Relaxed point defects in HgZnCdMgTe4 (I-4)

Each is one defect in a periodic cell, named by the atoms that it adds and removes. Nearby atoms may have rearranged, and its site needn't be the most stable one. Unless it was free, the lattice is the bulk crystal's, which may come from another functional.

One Te vacancy (Cd6Hg6Mg6Te23Zn6, charge +2), relaxed in r2SCAN:
47
Lattice="3.2147 -9.6441 -6.411 3.2147 9.6441 -6.411 9.6441 -3.2147 6.411" pbc="T T T"
Cd 6.447 -3.247 -9.686
Te 4.915 -4.916 -7.991
Te 8.007 -1.561 -7.994
Te 4.826 1.545 -8.014
Zn 6.018 -0.408 -6.841
Zn 6.401 -6.451 -6.433
Hg 9.601 -3.289 -6.327
Hg 3.182 3.197 -6.32
Te 4.91 -7.986 -4.887
Te 14.371 -4.9 -4.86
Te 11.336 -1.542 -4.912
Te 4.984 4.875 -4.92
Te 7.912 -4.949 -4.84
Te 4.879 -1.555 -4.85
Mg 6.438 -3.213 -3.272
Mg 12.836 -3.232 -3.265
Mg 6.384 -9.617 -3.231
Cd 3.247 -6.467 -3.248
Cd 9.676 -6.436 -3.202
Cd 3.166 0.011 -3.227
Cd 10.042 -0.348 -2.798
Mg 6.099 3.592 -2.81
Te 8.121 -8.183 -1.576
Te 4.741 -4.698 -1.6
Te 11.184 -4.704 -1.562
Te 1.676 -1.706 -1.565
Te 11.193 -11.142 -1.547
Te 8.038 -1.73 -1.525
Te 4.735 1.642 -1.53
Te 11.237 1.766 -1.524
Te 8.162 4.765 -1.524
Hg 6.858 -6.025 -0.405
Zn 9.7 -9.631 0.01
Hg 12.833 -6.474 -0.045
Zn 9.656 -3.208 -0.001
Zn 3.256 -3.15 -0.022
Zn 9.638 3.2 0.03
Hg 12.843 6.407 -0.003
Hg 6.455 0.029 0.102
Te 11.172 -8.112 1.561
Te 8.188 -4.702 1.627
Te 11.119 -1.657 1.569
Te 4.706 -1.642 1.57
Te 8.164 1.68 1.577
Mg 9.699 -6.445 3.189
Cd 6.417 -3.143 3.201
Mg 9.641 0.011 3.237

One Te vacancy (Cd6Hg6Mg6Te23Zn6, charge -2), relaxed in r2SCAN:
47
Lattice="3.2147 -9.6441 -6.411 3.2147 9.6441 -6.411 9.6441 -3.2147 6.411" pbc="T T T"
Cd 6.459 -3.238 -9.663
Te 4.904 -4.924 -7.982
Te 8.067 -1.584 -8.045
Te 5.067 1.427 -7.835
Zn 6.514 -6.419 -6.464
Hg 3.285 -9.614 -6.392
Zn 12.777 -0.013 -6.438
Hg 9.769 -3.194 -6.33
Zn 6.697 -0.162 -6.193
Hg 8.727 3.09 -4.997
Te 14.378 -4.849 -4.853
Te 4.945 4.892 -4.944
Te 5.011 -7.943 -4.845
Te 7.968 -4.888 -4.838
Te 4.904 -1.667 -4.844
Te 11.29 -1.427 -4.729
Cd 8.592 0.008 -4.372
Cd 3.261 0.031 -3.273
Mg 6.553 3.35 -3.267
Mg 6.568 -9.601 -3.16
Cd 9.585 -6.537 -3.132
Cd 3.292 -6.392 -3.111
Mg 6.402 -3.293 -3.09
Mg 12.916 -3.133 -3.15
Te 8.2 -1.611 -1.764
Te 11.08 1.65 -1.756
Te 4.889 1.742 -1.664
Te 11.214 -4.726 -1.605
Te 1.724 -1.676 -1.584
Te 11.226 -11.119 -1.543
Te 8.191 4.779 -1.544
Te 7.996 -8.054 -1.381
Te 4.885 -4.852 -1.384
Hg 12.844 0.074 -0.23
Zn 3.308 -3.217 -0.082
Zn 9.653 -3.162 -0.074
Hg 6.556 -0.075 -0.071
Zn 9.762 3.164 -0.067
Hg 12.759 -6.489 0.059
Te 8.183 -4.759 1.436
Te 4.785 -1.648 1.534
Te 11.202 -1.624 1.483
Te 8.166 1.695 1.544
Te 11.118 -8.173 1.63
Cd 6.579 -3.215 3.132
Mg 9.607 -6.37 3.204
Mg 9.676 -0.003 3.167

One Te vacancy (Cd6Hg6Mg6Te23Zn6, charge +1, atomic moments summing to 0.6 μB), relaxed in r2SCAN:
47
Lattice="3.2147 -9.6441 -6.411 3.2147 9.6441 -6.411 9.6441 -3.2147 6.411" pbc="T T T"
Cd 6.466 -3.236 -9.678
Te 4.938 -4.921 -7.977
Te 7.995 -1.531 -7.995
Te 4.848 1.549 -8.014
Zn 5.98 -0.432 -6.87
Zn 6.399 -6.466 -6.398
Hg 9.607 -3.346 -6.437
Zn 12.906 -0.014 -6.373
Te 4.888 -8.008 -4.895
Te 11.325 -1.565 -4.912
Te 4.963 4.871 -4.915
Te 7.902 -4.957 -4.819
Te 14.372 -4.891 -4.831
Te 4.887 -1.549 -4.839
Cd 3.241 -6.462 -3.258
Mg 6.442 -3.21 -3.262
Mg 12.844 -3.205 -3.252
Mg 6.385 -9.614 -3.232
Cd 9.677 -6.425 -3.191
Cd 3.174 0.026 -3.23
Cd 10.087 -0.365 -2.773
Mg 6.067 3.665 -2.761
Te 8.149 -8.21 -1.581
Te 4.71 -4.667 -1.607
Te 11.186 -4.685 -1.558
Te 1.697 -1.711 -1.566
Te 11.188 1.828 -1.552
Te 8.238 4.705 -1.555
Te 11.191 -11.138 -1.548
Te 8.056 -1.736 -1.514
Te 4.737 1.659 -1.522
Hg 6.839 -6.039 -0.453
Hg 12.832 -6.472 -0.058
Zn 3.244 -3.155 0.019
Zn 9.66 -3.215 0.031
Hg 12.78 -0.004 -0.005
Hg 12.825 6.38 -0.038
Hg 6.464 0.031 0.081
Zn 9.653 3.203 0.078
Te 11.162 -8.109 1.562
Te 8.175 -4.722 1.609
Te 11.112 -1.655 1.587
Te 4.716 -1.636 1.577
Te 8.17 1.679 1.603
Mg 9.702 -6.43 3.189
Cd 6.434 -3.146 3.191
Mg 9.656 0.011 3.256

One Te vacancy (Cd6Hg6Mg6Te23Zn6, charge -3, atomic moments summing to 0.6 μB), relaxed in r2SCAN:
47
Lattice="3.2147 -9.6441 -6.411 3.2147 9.6441 -6.411 9.6441 -3.2147 6.411" pbc="T T T"
Cd 6.487 -3.2 -9.617
Cd 6.497 3.194 -9.532
Te 4.919 -4.931 -7.973
Te 8.043 -1.5 -7.986
Te 5.16 1.337 -7.859
Zn 6.529 -6.439 -6.463
Hg 9.75 -3.136 -6.354
Zn 12.786 -0.031 -6.426
Zn 6.878 -0.024 -6.019
Hg 8.579 3.288 -5.078
Te 5.022 -7.979 -4.866
Te 14.371 -4.903 -4.886
Te 4.902 4.91 -4.921
Te 7.981 -4.906 -4.837
Te 4.964 -1.604 -4.849
Te 11.324 -1.443 -4.713
Cd 8.74 0.307 -4.113
Cd 3.22 -0.003 -3.278
Mg 6.519 3.359 -3.278
Mg 6.573 -9.623 -3.157
Mg 12.957 -3.151 -3.165
Mg 12.745 3.191 -3.209
Cd 9.607 -6.531 -3.119
Mg 6.417 -3.272 -3.129
Te 10.835 1.614 -1.913
Te 8.218 -1.673 -1.726
Te 4.885 1.709 -1.667
Te 11.238 -4.726 -1.591
Te 1.683 -1.746 -1.6
Te 11.232 -11.136 -1.547
Te 4.854 -4.809 -1.467
Te 8.147 4.787 -1.533
Te 8.017 -8.074 -1.396
Hg 12.854 0.095 -0.443
Hg 6.569 -0.102 -0.077
Zn 9.701 3.156 -0.113
Zn 3.281 -3.251 -0.048
Zn 9.659 -3.193 -0.02
Hg 0.067 -0.013 0.006
Hg 12.805 -6.469 0.096
Te 8.164 -4.806 1.438
Te 4.786 -1.672 1.535
Te 11.213 -1.63 1.477
Te 11.129 -8.185 1.63
Te 8.169 1.678 1.555
Cd 6.572 -3.253 3.144
Mg 9.703 -0.029 3.165

One Mg vacancy (Cd6Hg6Mg5Te24Zn6, charge -2), relaxed in r2SCAN:
47
Lattice="3.2147 -9.6441 -6.411 3.2147 9.6441 -6.411 9.6441 -3.2147 6.411" pbc="T T T"
Hg 6.426 -0.012 -12.8
Cd 6.5 -3.263 -9.703
Mg 9.642 -0.034 -9.611
Cd 6.434 3.21 -9.583
Te 4.905 -4.934 -7.981
Te 7.976 -1.529 -7.958
Te 4.882 1.505 -7.942
Zn 6.501 -6.514 -6.466
Hg 9.787 -3.318 -6.527
Hg 3.268 -3.208 -6.396
Zn 6.534 0.05 -6.37
Zn 6.337 6.382 -6.356
Hg 9.538 3.087 -6.292
Hg 3.293 3.365 -6.317
Te 7.933 -4.874 -4.874
Te 14.341 -4.898 -4.851
Te 11.346 -1.54 -4.861
Te 4.935 -7.972 -4.849
Te 4.934 -1.509 -4.833
Te 7.774 1.651 -4.712
Te 5.067 4.785 -4.725
Cd 9.563 0.05 -3.289
Cd 9.644 -6.43 -3.235
Mg 6.43 -3.22 -3.198
Mg 12.868 -3.192 -3.198
Mg 12.829 3.227 -3.214
Cd 3.267 0.082 -3.115
Cd 9.581 6.343 -3.133
Te 4.874 1.862 -1.693
Te 7.981 4.549 -1.717
Te 11.181 -11.157 -1.576
Te 8.092 -8.134 -1.561
Te 11.188 -4.719 -1.559
Te 1.668 -1.708 -1.568
Te 8.082 -1.683 -1.552
Te 11.173 1.701 -1.576
Te 4.757 -4.713 -1.536
Hg 6.266 0.084 -0.069
Zn 9.588 3.285 -0.085
Zn 9.645 -9.646 -0.01
Zn 9.636 -3.19 -0.006
Te 8.12 -4.755 1.535
Te 8.136 1.667 1.531
Te 11.153 -8.095 1.561
Te 4.72 -1.694 1.564
Te 11.173 -1.663 1.551
Mg 9.645 0.006 3.182

One interstitial Te atom (Cd6Hg6Mg6Te25Zn6, charge -2), relaxed in r2SCAN:
49
Lattice="3.2147 -9.6441 -6.411 3.2147 9.6441 -6.411 9.6441 -3.2147 6.411" pbc="T T T"
Cd 6.495 3.066 -9.667
Cd 6.505 -3.272 -9.58
Te 8.07 -1.412 -8.062
Te 4.836 1.454 -8.021
Te 4.931 -4.945 -7.918
Zn 5.945 6.16 -6.762
Zn 6.435 -0.024 -6.483
Zn 6.524 -6.392 -6.41
Hg 3.231 -3.21 -6.432
Hg 9.654 -3.114 -6.428
Hg 9.559 3.24 -6.368
Hg 3.627 -9.604 -5.965
Te 8.007 -4.828 -4.859
Te 14.601 -4.828 -4.854
Te 4.918 -1.502 -4.866
Te 4.712 4.648 -4.937
Te 11.373 -1.525 -4.794
Te 7.858 1.524 -4.847
Te 5.359 -7.928 -4.629
Te 11.915 -7.22 -4.563
Mg 12.858 -3.339 -3.257
Cd 3.134 0.055 -3.28
Mg 6.979 -9.786 -3.243
Mg 6.373 -3.251 -3.245
Cd 9.558 -0.027 -3.202
Mg 6.44 3.261 -3.224
Cd 9.68 -6.352 -3.129
Te 1.494 -1.65 -1.724
Te 8.131 4.884 -1.66
Te 4.675 -4.776 -1.634
Te 7.992 -1.733 -1.585
Te 4.756 1.699 -1.606
Te 11.149 1.709 -1.631
Te 11.166 -4.596 -1.418
Te 8.151 -8.026 -1.345
Te 11.514 -11.232 -1.104
Zn 9.804 3.496 -0.178
Hg 5.828 -0.474 -0.11
Hg 12.631 -0.189 -0.02
Zn 9.771 -9.656 0.076
Zn 9.502 -3.172 0.064
Te 4.094 -2.248 1.368
Te 11.231 -8.082 1.638
Te 7.998 -4.691 1.594
Te 10.909 -1.612 1.656
Te 6.693 -0.209 2.509
Mg 9.543 -6.422 3.093
Cd 6.504 -2.909 3.233
Mg 9.393 0.134 3.32

One interstitial Te atom (Cd6Hg6Mg6Te25Zn6, charge -1, atomic moments summing to 0.6 μB), loosely relaxed in r2SCAN:
49
Lattice="3.2147 -9.6441 -6.411 3.2147 9.6441 -6.411 9.6441 -3.2147 6.411" pbc="T T T"
Cd 6.407 -3.276 -9.564
Cd 6.395 3.142 -9.551
Mg 9.725 -0.088 -9.538
Te 4.95 -5.056 -7.924
Te 7.957 -1.542 -7.922
Te 4.849 1.409 -7.932
Zn 6.354 6.333 -6.452
Hg 3.425 -9.517 -6.408
Hg 9.656 -3.223 -6.373
Zn 6.443 -6.442 -6.308
Zn 6.387 -0.086 -6.35
Zn 12.886 -0.022 -6.302
Hg 9.53 3.176 -6.216
Te 14.571 -4.777 -4.874
Te 4.851 4.843 -4.884
Te 7.958 -4.914 -4.83
Te 4.85 -1.595 -4.836
Te 11.391 -1.619 -4.814
Te 5.04 -7.969 -4.696
Te 7.828 1.456 -4.732
Te 12.077 -7.077 -4.364
Cd 3.105 -0.012 -3.304
Mg 12.84 -3.352 -3.18
Mg 6.346 -3.292 -3.242
Cd 9.65 -0.081 -3.223
Mg 6.358 3.234 -3.205
Mg 12.853 3.188 -3.211
Cd 9.582 6.523 -3.158
Cd 9.453 -6.384 -2.967
Te 8.231 -1.977 -1.711
Te 4.504 1.848 -1.72
Te 1.67 -1.737 -1.583
Te 11.205 1.638 -1.603
Te 8.073 4.711 -1.581
Te 4.74 -4.791 -1.519
Te 11.211 -11.178 -1.435
Te 11.094 -4.644 -1.425
Te 8.003 -8.168 -1.322
Hg 6.299 -0.14 -0.838
Hg 12.831 -6.518 -0.168
Zn 9.851 3.372 -0.2
Hg 12.827 -0.107 0.044
Zn 9.582 -3.227 0.142
Te 4.581 -1.799 1.536
Te 11.172 -8.137 1.634
Te 10.995 -1.594 1.602
Te 8.072 -4.744 1.672
Te 6.874 0.583 1.878
Mg 9.475 0.08 3.235

One interstitial Mg atom (Cd6Hg6Mg7Te24Zn6, charge +2), relaxed in r2SCAN:
49
Lattice="3.2147 -9.6441 -6.411 3.2147 9.6441 -6.411 9.6441 -3.2147 6.411" pbc="T T T"
Cd 6.439 -3.247 -9.624
Mg 9.528 -0.002 -9.626
Cd 6.388 3.2 -9.639
Te 4.91 -4.911 -7.955
Te 7.964 -1.54 -7.982
Te 4.895 1.504 -7.988
Zn 6.456 -6.425 -6.454
Zn 6.416 -0.027 -6.476
Zn 6.357 6.323 -6.527
Hg 3.24 -3.215 -6.372
Hg 9.644 -3.198 -6.39
Hg 3.264 3.189 -6.387
Hg 9.426 3.401 -6.189
Hg 3.439 9.383 -6.175
Te 4.923 -7.934 -4.885
Te 7.937 -4.892 -4.884
Te 4.951 -1.54 -4.871
Te 11.378 -1.548 -4.888
Te 7.935 1.469 -4.87
Te 4.952 4.879 -4.852
Te 14.332 -4.922 -4.834
Mg 9.656 -9.658 -3.318
Mg 6.454 -3.206 -3.251
Cd 9.655 -6.308 -3.198
Mg 12.86 -3.186 -3.213
Cd 3.256 -0.002 -3.247
Cd 9.698 -0.013 -3.227
Mg 6.458 3.177 -3.246
Mg 12.846 3.154 -3.223
Cd 9.664 6.292 -3.201
Te 11.233 -11.179 -1.587
Te 8.075 -8.126 -1.592
Te 4.765 -4.718 -1.629
Te 11.24 -4.717 -1.556
Te 1.696 -1.736 -1.628
Te 8.146 -1.74 -1.604
Te 4.761 1.715 -1.591
Te 8.067 4.692 -1.558
Te 11.209 1.669 -1.548
Hg 6.46 -0.016 -0.198
Zn 9.72 3.264 -0.115
Zn 9.652 -9.647 -0.01
Zn 9.684 -3.22 -0.043
Te 11.15 -8.109 1.52
Te 8.192 -4.772 1.527
Te 11.18 -1.702 1.527
Te 4.731 -1.676 1.558
Te 8.15 1.643 1.58
Mg 9.794 -0.021 3.204

One interstitial Cd atom (Cd7Hg6Mg6Te24Zn6, charge +2), relaxed in r2SCAN:
49
Lattice="3.2147 -9.6441 -6.411 3.2147 9.6441 -6.411 9.6441 -3.2147 6.411" pbc="T T T"
Cd 6.427 -3.226 -9.617
Mg 9.547 0.002 -9.608
Cd 6.371 3.202 -9.629
Te 7.958 -1.528 -7.974
Te 4.876 1.511 -7.976
Te 4.899 -4.894 -7.948
Zn 6.298 6.309 -6.566
Zn 6.405 -0.019 -6.474
Zn 6.438 -6.402 -6.433
Hg 3.235 -3.206 -6.361
Hg 9.624 -3.182 -6.365
Zn 12.857 -0.004 -6.393
Hg 3.245 3.186 -6.365
Hg 9.395 3.435 -6.157
Hg 3.448 9.398 -6.15
Te 4.926 -7.923 -4.858
Te 7.927 -4.882 -4.86
Te 4.941 -1.524 -4.861
Te 11.353 -1.533 -4.864
Te 7.912 1.485 -4.858
Te 14.324 -4.894 -4.822
Te 4.932 4.889 -4.845
Cd 9.641 -9.646 -3.344
Cd 9.658 -6.301 -3.181
Mg 6.443 -3.188 -3.238
Mg 12.836 -3.176 -3.197
Cd 3.245 0.018 -3.241
Cd 9.669 0.005 -3.209
Mg 6.439 3.192 -3.23
Mg 12.831 3.167 -3.226
Cd 9.632 6.317 -3.193
Te 4.747 -4.71 -1.629
Te 1.67 -1.713 -1.637
Te 8.133 -1.728 -1.579
Te 4.741 1.733 -1.572
Te 11.237 -11.196 -1.533
Te 8.049 -8.094 -1.535
Te 11.226 -4.699 -1.527
Te 11.212 1.675 -1.548
Te 8.046 4.714 -1.546
Hg 6.439 -0.001 -0.187
Zn 9.755 3.313 -0.149
Zn 9.674 -3.2 -0.013
Te 11.144 -8.099 1.534
Te 8.169 -4.749 1.547
Te 4.669 -1.707 1.53
Te 11.152 -1.675 1.559
Te 8.18 1.706 1.555
Mg 9.746 0.01 3.228

Te in place of one Mg atom (Cd6Hg6Mg5Te25Zn6, charge +2), loosely relaxed in r2SCAN:
48
Lattice="3.2147 -9.6441 -6.411 3.2147 9.6441 -6.411 9.6441 -3.2147 6.411" pbc="T T T"
Cd 6.375 -3.163 -9.565
Te 4.867 -4.917 -7.988
Te 7.981 -1.48 -7.983
Te 4.895 1.508 -8.003
Zn 6.345 -0.051 -6.461
Hg 3.215 -9.622 -6.404
Zn 6.369 -6.354 -6.398
Hg 9.521 -3.12 -6.267
Te 8.062 1.461 -4.977
Te 4.799 4.996 -5.006
Te 4.928 -7.961 -4.873
Te 14.363 -4.868 -4.869
Te 4.923 -1.566 -4.864
Te 11.371 -1.534 -4.859
Te 7.925 -4.914 -4.834
Cd 3.176 -0.059 -3.276
Mg 6.421 -9.606 -3.218
Cd 3.214 -6.426 -3.242
Cd 9.646 -6.424 -3.168
Mg 6.42 -3.222 -3.219
Mg 12.845 -3.231 -3.206
Te 6.416 3.197 -3.214
Cd 9.701 -0.048 -3.138
Te 8.103 -8.154 -1.561
Te 4.758 -4.732 -1.585
Te 11.189 -4.718 -1.553
Te 8.111 -1.747 -1.577
Te 11.197 1.732 -1.569
Te 11.173 -11.153 -1.548
Te 1.671 -1.702 -1.543
Te 4.684 1.564 -1.416
Te 8.158 4.819 -1.432
Hg 6.554 -6.31 -0.098
Zn 3.297 -3.173 -0.07
Hg 12.766 -0.116 -0.086
Zn 9.653 -9.635 -0.008
Hg 12.832 -6.44 0.002
Zn 9.656 -3.227 -0.01
Hg 6.575 -0.121 0.122
Zn 9.696 3.142 0.06
Te 11.146 -8.107 1.55
Te 8.168 -4.745 1.578
Te 4.698 -1.664 1.573
Te 11.123 -1.679 1.568
Te 8.137 1.684 1.591
Mg 9.68 -6.43 3.198
Cd 6.468 -3.169 3.152
Mg 9.629 -0.013 3.218

Te in place of one Mg atom (Cd6Hg6Mg5Te25Zn6, charge +1, atomic moments summing to 0.6 μB), loosely relaxed in r2SCAN:
48
Lattice="3.2147 -9.6441 -6.411 3.2147 9.6441 -6.411 9.6441 -3.2147 6.411" pbc="T T T"
Cd 6.367 -3.158 -9.564
Cd 6.407 3.217 -9.614
Te 4.888 -4.92 -7.955
Te 8.004 -1.522 -7.984
Te 4.883 1.515 -7.96
Zn 6.416 -0.05 -6.477
Hg 3.21 -9.615 -6.387
Hg 3.227 -3.197 -6.385
Hg 9.668 -3.219 -6.379
Zn 6.4 -6.36 -6.349
Te 8.137 1.431 -5.053
Te 4.774 5.079 -5.042
Te 14.351 -4.855 -4.857
Te 11.375 -1.537 -4.856
Te 4.913 -7.951 -4.837
Te 7.946 -4.865 -4.826
Te 4.932 -1.51 -4.844
Te 6.037 2.848 -3.561
Mg 6.417 -9.619 -3.211
Cd 9.65 -6.416 -3.188
Mg 6.425 -3.193 -3.217
Mg 12.855 -3.207 -3.193
Cd 3.181 -0.019 -3.198
Cd 9.691 -0.047 -3.157
Cd 9.624 6.398 -3.154
Te 11.179 -11.151 -1.553
Te 8.123 -8.151 -1.573
Te 4.761 -4.706 -1.579
Te 1.637 -1.705 -1.552
Te 8.127 -1.741 -1.553
Te 11.153 1.75 -1.588
Te 11.202 -4.717 -1.545
Te 8.066 4.701 -1.535
Te 4.666 1.514 -1.299
Hg 6.593 -6.283 -0.102
Zn 3.307 -3.117 -0.07
Hg 12.772 -0.015 -0.079
Zn 9.664 -9.639 0.001
Zn 9.693 -3.214 0.014
Zn 9.644 3.241 0
Hg 6.614 -0.121 0.191
Te 11.155 -8.094 1.554
Te 8.171 -4.71 1.593
Te 4.728 -1.675 1.608
Te 11.164 -1.648 1.575
Te 8.187 1.708 1.604
Mg 9.652 -6.439 3.189
Mg 9.65 -0.005 3.234

Mg in place of one Te atom (Cd6Hg6Mg7Te23Zn6, charge +2), relaxed in r2SCAN:
48
Lattice="3.2147 -9.6441 -6.411 3.2147 9.6441 -6.411 9.6441 -3.2147 6.411" pbc="T T T"
Cd 6.341 -3.27 -9.755
Te 4.888 -4.843 -7.961
Te 4.803 1.624 -8.024
Te 8.018 -1.416 -7.946
Zn 5.91 -0.336 -6.797
Zn 6.41 -6.435 -6.479
Hg 9.584 -3.419 -6.371
Mg 9.444 0.337 -6.228
Hg 3.175 3.228 -6.249
Hg 8.959 2.863 -5.433
Te 4.924 -7.908 -4.863
Te 14.352 -4.771 -4.853
Te 11.263 -1.448 -4.916
Te 4.993 4.947 -4.896
Te 7.84 -4.901 -4.825
Te 4.868 -1.553 -4.803
Mg 6.529 -9.539 -3.313
Cd 3.314 -6.298 -3.175
Cd 9.651 -6.333 -3.215
Mg 12.796 -3.195 -3.177
Cd 3.163 0.084 -3.228
Mg 6.351 -3.26 -3.126
Mg 6.357 3.438 -3.067
Cd 9.978 -0.164 -2.737
Te 1.689 -1.661 -1.585
Te 4.789 1.738 -1.606
Te 8.186 4.817 -1.577
Te 11.239 -11.116 -1.549
Te 8.082 -8.076 -1.511
Te 11.137 -4.664 -1.52
Te 8.011 -1.653 -1.548
Te 11.281 1.864 -1.469
Te 4.864 -4.827 -1.384
Zn 9.745 -9.555 -0.089
Zn 3.284 -3.176 -0.141
Hg 12.763 -6.445 0.03
Zn 9.512 -3.213 0.015
Hg 0.072 0.043 -0.017
Hg 6.391 0.079 0.093
Zn 9.624 3.273 0.052
Te 8.013 -4.801 1.49
Te 4.71 -1.663 1.529
Te 11.12 -8.084 1.614
Te 11.058 -1.652 1.557
Te 8.123 1.738 1.583
Mg 9.631 -6.286 3.144
Cd 6.535 -3.105 3.137
Mg 9.644 0.073 3.223

Mg in place of one Te atom (Cd6Hg6Mg7Te23Zn6, charge +4), relaxed in r2SCAN:
48
Lattice="3.2147 -9.6441 -6.411 3.2147 9.6441 -6.411 9.6441 -3.2147 6.411" pbc="T T T"
Cd 6.263 -3.374 -9.844
Cd 6.411 3.184 -9.647
Te 7.941 -1.524 -8
Te 4.763 1.626 -7.967
Te 4.884 -4.864 -7.944
Zn 5.907 -0.348 -6.826
Zn 6.377 -6.451 -6.453
Mg 9.736 -0.186 -6.5
Hg 9.606 -3.489 -6.287
Hg 3.134 3.25 -6.212
Te 4.845 -7.924 -4.911
Te 4.998 4.911 -4.896
Te 7.8 -4.926 -4.788
Te 14.329 -4.8 -4.844
Te 4.844 -1.497 -4.822
Te 11.322 -1.516 -4.786
Mg 6.355 -9.565 -3.376
Cd 9.755 -6.241 -3.296
Mg 6.381 -3.135 -3.23
Cd 3.118 0.053 -3.207
Mg 12.879 3.217 -3.166
Mg 12.853 -3.304 -3.078
Mg 6.077 3.61 -2.782
Cd 10.024 -0.313 -2.573
Te 4.664 -4.651 -1.622
Te 1.648 -1.675 -1.552
Te 11.151 -11.113 -1.519
Te 8.035 -8.094 -1.522
Te 7.981 -1.716 -1.458
Te 4.707 1.666 -1.522
Te 8.171 4.779 -1.521
Te 11.117 -4.684 -1.445
Te 11.222 1.834 -1.429
Hg 6.756 -5.811 -0.314
Zn 9.771 -9.57 0.039
Hg 12.828 -6.443 0.02
Zn 3.223 -3.099 -0.018
Zn 9.593 -3.148 0.089
Hg 6.4 0.082 0.11
Zn 9.596 3.243 0.112
Te 11.15 -8.055 1.612
Te 4.692 -1.626 1.566
Te 11.064 -1.606 1.627
Te 8.116 1.695 1.616
Te 8.166 -4.668 1.709
Cd 6.384 -3.081 3.217
Mg 9.603 0.061 3.3
Hg 9.63 -3.204 6.373

Mg in place of one Te atom (Cd6Hg6Mg7Te23Zn6, charge -2), relaxed in r2SCAN:
48
Lattice="3.2147 -9.6441 -6.411 3.2147 9.6441 -6.411 9.6441 -3.2147 6.411" pbc="T T T"
Cd 6.508 -3.342 -9.733
Te 7.919 -1.553 -8.101
Te 4.887 1.477 -8.072
Te 4.89 -4.927 -8.006
Hg 9.704 -3.234 -6.606
Zn 6.498 -6.46 -6.524
Zn 12.707 0.006 -6.466
Hg 3.386 3.226 -6.388
Hg 3.177 -3.246 -6.323
Zn 6.52 0.179 -6.324
Hg 8.906 3.339 -5.777
Mg 8.844 0.664 -5.319
Te 4.973 -7.938 -4.887
Te 7.951 -4.875 -4.93
Te 4.914 -1.513 -4.934
Te 11.05 -1.349 -4.868
Te 14.346 -4.812 -4.787
Te 5.184 4.73 -4.806
Mg 7.037 2.773 -3.631
Mg 6.443 -3.164 -3.288
Mg 12.693 -3.075 -3.269
Mg 6.449 -9.638 -3.198
Cd 9.537 -6.451 -3.158
Cd 3.217 -6.381 -3.234
Cd 3.271 -0.017 -3.164
Mg 12.824 3.23 -3.155
Cd 8.716 0.775 -2.517
Te 4.739 -4.607 -1.672
Te 4.915 1.767 -1.702
Te 8.141 4.627 -1.658
Te 11.192 -4.726 -1.591
Te 11.155 -11.1 -1.542
Te 8.118 -1.824 -1.487
Te 1.656 -1.682 -1.516
Te 7.91 -8.047 -1.446
Te 11.259 1.688 -1.429
Hg 12.844 -12.81 0.027
Zn 3.229 -3.217 -0.021
Hg 6.387 -0.035 -0.04
Zn 9.704 3.273 0.034
Zn 9.743 -3.236 0.083
Te 11.043 -8.139 1.556
Te 8.224 -4.756 1.556
Te 4.735 -1.686 1.586
Te 11.235 -1.64 1.585
Te 8.113 1.699 1.571
Cd 6.525 -3.252 3.193
Mg 9.638 0.002 3.179

Mg in place of one Te atom (Cd6Hg6Mg7Te23Zn6, charge -4), relaxed in r2SCAN:
48
Lattice="3.2147 -9.6441 -6.411 3.2147 9.6441 -6.411 9.6441 -3.2147 6.411" pbc="T T T"
Cd 6.521 -3.143 -9.583
Mg 9.587 0.012 -9.561
Te 4.708 1.587 -8.082
Te 4.903 -4.91 -8.009
Te 7.775 -1.163 -7.835
Hg 10.358 -3.179 -6.587
Zn 6.503 -6.446 -6.442
Hg 15.993 -3.215 -6.361
Hg 3.294 -3.107 -6.369
Zn 6.371 6.38 -6.357
Hg 3.339 3.355 -6.316
Zn 6.244 0.638 -6.107
Hg 9.193 3.015 -5.816
Mg 8.956 0.304 -5.62
Te 4.903 -7.955 -4.887
Te 7.869 -4.801 -4.921
Te 14.221 -4.832 -4.813
Te 4.922 -1.445 -4.831
Te 5.093 4.804 -4.657
Te 11.388 -0.817 -4.506
Mg 7.054 2.251 -4.042
Mg 12.613 -3.013 -3.376
Cd 9.503 -6.348 -3.256
Cd 3.183 -6.372 -3.193
Mg 6.372 -3.23 -3.193
Mg 12.812 3.137 -3.192
Cd 9.608 6.216 -3.203
Cd 3.205 -0.034 -3.079
Cd 8.994 0.556 -2.85
Te 8.097 4.133 -2.102
Te 4.866 1.74 -1.662
Te 11.113 -11.189 -1.601
Te 8.068 -8.104 -1.571
Te 11.189 -4.672 -1.63
Te 4.704 -4.68 -1.539
Te 1.598 -1.75 -1.493
Te 8.058 -1.82 -1.418
Te 11.223 1.735 -1.384
Zn 9.647 -9.586 -0.061
Zn 9.567 3.28 -0.093
Hg 6.326 -0.028 0.016
Zn 9.725 -3.218 0.082
Te 11.21 -8.023 1.474
Te 8.253 -4.778 1.558
Te 4.663 -1.71 1.645
Te 11.213 -1.637 1.623
Te 8.087 1.709 1.571
Mg 9.605 0.011 3.192
